Relaxed structures: amorphous In60Zn27Ga13 oxide

A learned potential made each cell by melting and quenching, and DFT then relaxed it at 0 K.

A cell of the glass, with its volume free (Ga5In25O56Zn11), relaxed in r2SCAN+rVV10:
97
Lattice="10.7919 0 0 0 10.7919 0 0 0 10.7919" pbc="T T T"
O 6.464 0.587 0.116
Zn 5.496 5.19 0.079
Zn 1.449 0.335 0.479
O 6.028 7.147 0.569
O 0.916 2.166 0.758
In 6.767 2.629 0.792
In 2.926 2.918 0.902
O 3.713 4.88 0.88
O 4.159 8.985 0.922
In 4.629 0.146 1.103
Ga 0.075 5.391 1.127
O 9.969 10.673 1.151
O 9.275 6.354 1.351
Zn 9.929 2.131 1.607
O 6.946 4.648 1.554
O 4.774 2.132 1.719
In 7.867 10.451 1.742
In 2.148 8.114 1.791
O 1.85 10.175 2.016
O 8.056 1.728 2.113
Ga 5.362 7.982 2.114
O 10.121 4.055 2.248
O 1.237 6.181 2.325
Ga 8.592 5.104 2.625
O 5.903 9.894 2.618
Zn 3.064 5.274 2.808
O 3.778 7.246 2.828
O 2.39 3.319 2.885
In 10.739 10.366 3.162
Zn 6.105 5.101 3.351
O 10.344 1.593 3.599
Zn 4.19 2.53 3.589
O 6.273 7.097 3.554
O 8.675 9.695 3.581
O 0.753 8.512 3.715
Zn 0.688 3.213 3.803
O 7.74 4.09 4.028
Zn 8.363 2.078 4.069
O 4.546 4.379 4.07
O 9.047 6.438 4.068
In 0.398 6.519 4.32
Ga 5.542 10.745 4.285
O 3.831 0.75 4.355
O 6.413 1.555 4.462
In 7.756 8.136 4.625
Zn 4.187 7.437 4.689
O 2.39 6.143 4.988
O 10.653 4.558 5.11
O 6.021 9.392 5.443
Zn 1.266 9.166 5.476
O 1.96 3.214 5.599
In 8.616 4.936 5.714
O 3.183 8.858 5.682
O 0.659 0.14 5.8
In 2.455 1.27 5.86
In 3.59 4.589 5.951
O 8.559 2.21 6.114
In 6.448 2.351 6.391
O 4.592 6.496 6.383
O 7.947 7.092 6.492
O 0.384 7.619 6.472
O 4.496 2.958 6.847
Ga 0.66 4.134 6.783
In 9.923 0.944 6.986
O 6.995 4.375 7.029
In 2.461 7.191 6.974
In 4.657 9.684 7.047
O 3.33 0.514 7.528
O 9.792 4.915 7.588
O 2.032 5.221 7.624
O 0.379 2.484 7.652
In 6.192 6.451 7.689
In 9.652 7.017 7.815
O 5.948 0.823 7.851
O 8.919 10.422 8.236
O 3.131 8.67 8.355
O 5.878 8.663 8.521
In 4.354 2.103 8.789
In 8.045 4.005 8.847
Zn 2.348 10.346 8.883
O 7.718 6.062 9.107
In 7.019 10.377 9.132
O 4.631 5.987 9.162
O 0.687 0.231 9.438
O 2.72 3.215 9.575
In 0.372 2.803 9.665
O 9.969 7.752 9.665
O 6.033 3.419 9.78
In 2.592 5.363 9.786
In 4.332 7.92 9.955
In 9.943 9.772 10.006
O 9.028 2.746 10.108
O 3.402 0.716 10.31
O 0.583 4.834 10.285
O 2.354 7.297 10.627
In 8.074 7.203 10.769
O 7.951 9.266 10.76

A cell of the glass, with its volume free (Ga5In25O56Zn11), relaxed in r2SCAN+rVV10:
97
Lattice="10.7977 0 0 0 10.7977 0 0 0 10.7977" pbc="T T T"
O 10.47 1.388 0.046
In 0.039 8.088 0.021
O 3.544 4.64 0.096
O 1.879 9.859 0.103
Zn 7.835 4.974 0.271
In 1.434 2.604 0.647
O 9.437 6.667 0.74
Zn 9.141 10.723 0.766
O 4.942 0.779 0.976
In 5.93 7.791 1.07
O 7.524 9.225 1.128
In 4.767 3.015 1.224
Ga 2.897 6.032 1.16
In 3.487 9.885 1.601
In 10.457 5.059 1.716
O 10.313 9.305 1.843
O 8.636 4.038 1.889
O 2.931 2.608 2.03
O 4.294 6.789 2.023
O 8.296 0.894 2.229
In 6.514 10.759 2.212
O 1.62 5.501 2.329
In 8.771 7.905 2.384
O 0.297 2.952 2.506
O 6.91 6.802 2.739
O 5.902 3.537 2.837
O 5.194 9.301 2.798
Zn 7.292 4.937 2.941
O 2.243 9.039 2.961
In 9.241 2.383 3.379
O 10.045 6.352 3.428
In 0.566 10.097 3.498
Ga 1.852 2.851 3.554
O 2.011 1.039 4
In 5.059 6.962 3.955
In 1.242 6.112 4.289
O 8.569 8.539 4.371
O 10.076 0.554 4.558
O 7.677 1.85 4.822
O 1.977 4.162 4.828
Zn 2.882 8.892 4.821
In 5.999 3.342 4.867
O 7.661 4.936 4.914
O 3.054 6.981 4.952
O 4.983 5.14 5.243
In 8.332 10.377 5.206
O 10.026 3.279 5.271
In 8.94 6.611 5.257
Ga 3.167 0.96 5.452
O 1.094 9.4 5.496
O 4.086 10.181 5.484
O 4.525 2.163 5.679
O 5.91 7.644 5.717
O 0.098 6.509 6.015
Ga 8.657 2.665 6.294
Zn 0.926 3.565 6.337
Zn 6.504 5.763 6.438
In 0.334 0.333 6.575
O 1.922 1.706 6.692
In 3.626 5.808 6.706
O 6.927 10.737 6.696
Zn 5.74 1.418 6.943
In 5.416 9.224 6.86
O 9.552 9.613 6.88
O 7.025 3.124 7.08
In 0.474 8.165 7.208
O 8.132 6.526 7.297
O 9.538 1.548 7.637
O 0.086 4.285 7.913
O 2.823 4.329 7.926
O 2.437 7.212 7.864
O 5.303 6.008 8.066
Zn 3.128 2.408 8.25
Zn 9.43 5.57 8.297
O 1.214 9.941 8.252
O 4.134 9.996 8.281
In 8.402 10.259 8.476
O 4.976 1.813 8.719
Zn 6.909 7.158 8.742
O 6.698 9.041 8.733
O 10.659 7.011 8.933
In 1.519 5.519 9.109
In 6.939 2.728 9.156
In 10.269 2.836 9.28
In 2.901 8.698 9.315
O 8.575 4.092 9.444
O 1.767 1.796 9.525
Ga 0.782 0.118 9.818
O 7.415 0.79 9.794
Zn 5.028 5.206 9.785
In 5.451 10.674 9.778
O 9.893 9.807 9.944
O 6.603 6.39 10.485
O 0.517 4.304 10.647
O 6.135 3.774 10.698
O 2 7.064 10.651
O 4.519 8.946 10.774

A cell of the glass, with its volume free (Ga6In26O59Zn11), relaxed in r2SCAN+rVV10:
102
Lattice="10.9674 0 0 0 10.9674 0 0 0 10.9674" pbc="T T T"
Zn 2.489 8.978 0.088
O 6.275 4.165 0.355
O 0.586 3.42 0.508
Zn 10.573 6.933 0.634
O 5.801 9.304 0.574
O 6.119 1.376 0.89
In 2.164 4.761 0.943
O 8.597 7.078 0.961
Zn 10.415 10.167 1.014
O 5.624 6.594 1.244
O 8.488 9.904 1.401
O 0.444 0.774 1.535
In 4.722 2.897 1.481
In 7.381 5.531 1.673
In 9.953 2.46 1.778
O 2.926 8.802 1.828
O 10.83 8.5 1.891
Zn 7.291 0.308 2.038
O 0.865 6.043 1.987
O 3.32 1.2 2.071
In 5.006 8.356 2.241
O 3.601 4.387 2.336
O 8.926 4.225 2.5
Zn 1.559 7.833 2.77
In 8.879 8.417 2.898
Zn 10.47 5.325 3.126
O 8.43 1.487 3.211
O 5.682 10.37 3.162
In 1.621 1.053 3.32
O 0.423 2.802 3.303
Ga 4.561 0.82 3.409
O 5.507 2.404 3.462
Zn 4.552 5.501 3.539
O 6.54 5.106 3.569
O 6.865 7.929 3.696
O 4.086 7.358 3.788
In 7.361 3.174 4.023
O 9.384 6.709 4.102
O 0.302 0.16 4.627
O 8.575 9.774 4.551
O 3.273 0.709 4.745
O 1.292 7.949 4.72
In 6.512 9.664 4.922
Ga 10.908 3.201 4.997
O 0.512 4.957 4.993
In 9.303 0.634 5.072
In 7.43 6.362 5.084
O 9.175 2.811 5.496
O 3.778 5.342 5.5
In 3.118 7.345 5.599
Zn 0.73 9.59 5.643
In 10.733 6.682 5.835
O 5.835 0.593 6
O 6.776 4.022 5.95
Ga 4.155 1.405 6.207
O 1.156 2.592 6.193
In 2.182 4.387 6.468
O 5.971 6.586 6.58
O 4.1 3.186 6.685
Ga 5.232 4.818 6.682
O 8.875 5.893 6.717
O 10.455 8.455 6.763
O 4.059 8.55 6.918
O 6.951 9.145 6.868
O 9.114 0.127 7.147
O 1.698 6.46 7.145
In 8.376 3.818 7.237
Zn 8.78 9.161 7.239
O 1.268 10.22 7.43
Zn 1.213 1.19 7.467
O 3.21 1.064 7.783
Ga 5.706 8.097 7.78
In 6.712 0.328 7.894
O 7.944 2.142 8.35
In 3.184 9.935 8.256
O 1.936 4.269 8.603
O 5.087 4.696 8.575
Zn 8.5 6.449 8.669
In 3.845 2.972 8.849
In 0.167 8.834 8.75
O 5.221 9.805 8.782
O 0.365 1.936 9.091
O 8.922 4.593 9.143
Ga 1.975 6.257 9.051
O 9.126 8.214 9.123
O 5.481 1.653 9.239
In 9.496 0.785 9.25
O 6.584 7.239 9.273
O 2.096 8.24 9.337
In 10.893 4.005 9.582
O 7.691 10.676 9.652
O 0.297 6.146 9.943
O 10.891 10.377 10.114
In 7.143 2.581 10.273
In 5.254 5.885 10.304
O 2.96 10.787 10.331
O 3.163 5.992 10.487
In 5.087 0.009 10.594
In 7.639 8.766 10.651
O 3.233 2.883 10.843
In 1.629 1.409 10.875
O 9.028 2.058 10.957

A cell of the glass, with its volume free (Ga5In25O57Zn12), relaxed in r2SCAN+rVV10:
99
Lattice="10.9138 0 0 0 10.9138 0 0 0 10.9138" pbc="T T T"
O 2.674 7.785 0.001
O 2.133 10.862 0.086
In 4.523 4.021 0.334
In 4.767 7.786 0.286
O 5.323 9.717 0.294
O 10.071 10.779 0.328
Zn 0.366 1.414 0.442
O 9.677 2.93 0.367
O 6.587 3.82 0.63
In 7.321 10.101 0.699
Zn 9.698 7.477 0.864
Ga 1.902 9.195 0.946
In 7.828 2.28 1.052
O 8.479 6.006 1.262
Zn 9.849 4.54 1.596
O 0.65 5.462 1.636
O 0.41 8.365 1.767
O 8.508 8.823 1.77
O 4.425 1.129 1.892
O 1.256 2.236 1.94
O 3.622 4.825 1.989
Zn 10.146 9.95 2.105
O 5.564 7.66 2.216
O 7.583 0.659 2.419
O 2.753 9.723 2.51
O 8.827 3.336 2.819
In 1.851 4.029 2.79
In 2.552 0.891 2.856
Ga 5.842 1.084 3.063
In 7.602 7.457 3.075
In 4.549 6.168 3.248
In 0.604 6.925 3.341
O 5.949 2.874 3.407
O 10.856 0.116 3.487
In 9.521 1.64 3.791
O 9.491 6.766 3.824
Zn 7.428 4.116 3.859
O 6.575 5.866 3.886
O 2.723 7.037 3.93
O 2.979 2.767 4.098
O 1.015 5.091 4.418
In 2.757 9.014 4.471
O 5.708 0.122 4.653
O 2.565 0.186 4.907
O 7.806 8.706 4.859
O 0.615 8.569 5.014
O 10.783 2.605 5.132
In 4.869 3.231 5.134
O 4.277 5.273 5.224
Zn 0.515 10.492 5.315
Ga 7.312 10.376 5.384
O 8.661 0.69 5.456
O 6.819 3.942 5.711
In 9.582 7.757 5.685
In 1.905 2.187 5.813
Zn 6.059 5.875 5.823
In 2.323 5.772 5.936
Zn 10.656 4.34 5.97
O 3.824 8.941 6.245
In 4.479 10.897 6.469
O 4.015 2.025 6.637
O 10.624 6.146 6.618
Zn 9.813 1.553 6.82
O 0.783 0.753 6.868
O 1.764 3.948 6.952
O 7.259 6.483 7.114
O 6.526 10.206 7.139
O 9.406 3.456 7.388
In 7.376 4.219 7.685
O 2.817 6.606 7.739
O 9.18 8.378 7.653
O 5.227 4.624 7.982
O 6.642 2.286 8.071
In 6.955 8.285 8.054
In 3.004 8.634 8.211
Zn 4.786 2.733 8.326
O 3.713 10.744 8.548
O 9.476 0.739 8.596
In 9.983 6.449 8.552
O 1.109 9.433 8.576
In 7.418 0.55 8.713
In 1.691 0.484 8.806
Ga 4.334 5.987 8.777
Zn 1.963 3.986 8.877
O 4.935 7.825 8.889
In 10.07 3.3 9.317
In 10 9.642 9.311
O 8.393 5.103 9.377
O 0.363 5.058 9.521
O 1.022 2.285 9.552
O 7.782 9.451 9.633
O 3.999 2.408 10.043
O 3.133 5.092 9.991
O 10.449 7.709 10.099
O 5.596 5.968 10.571
O 6.778 0.999 10.678
In 4.292 0.499 10.764
Zn 1.508 6.122 10.802
Ga 7.327 5.374 10.88
